Relaxed surfaces of Te4Cu3In (P3m1)

Miller indices refer to the conventional cell with roughly a = 4.2 Å, c = 13.8 Å. A slab's termination, or an adsorbate's site, needn't be the most stable one. Unless it was free, the lattice is the bulk crystal's, which may come from another functional.

A (0001) slab (3 Cu, 1 In and 4 Te atoms), relaxed in r2SCAN with the first 4 atoms held:
8
Lattice="4.3642 0 0 -2.1821 3.7795 0 0 0 25.1052" pbc="T T F"
Te 0 0 10.445
Cu 0 2.52 11.001
Te 0 2.52 13.62
In 2.182 1.26 15.012
Cu 2.182 1.26 7.514
Te 0 0 7.593
Cu 0 2.52 17.726
Te 2.182 1.26 17.781

A (0001) slab (3 Cu, 1 In and 4 Te atoms), relaxed in r2SCAN with the first 4 atoms held:
8
Lattice="4.3642 0 0 -2.1821 3.7795 0 0 0 25.1874" pbc="T T F"
Te 2.182 1.26 11.394
Cu 0 2.52 11.486
Cu 2.182 1.26 14.186
Te 0 0 14.633
Te 0 2.52 7.249
In 2.182 1.26 8.59
Te 0 0 17.491
Cu 0 2.52 17.571
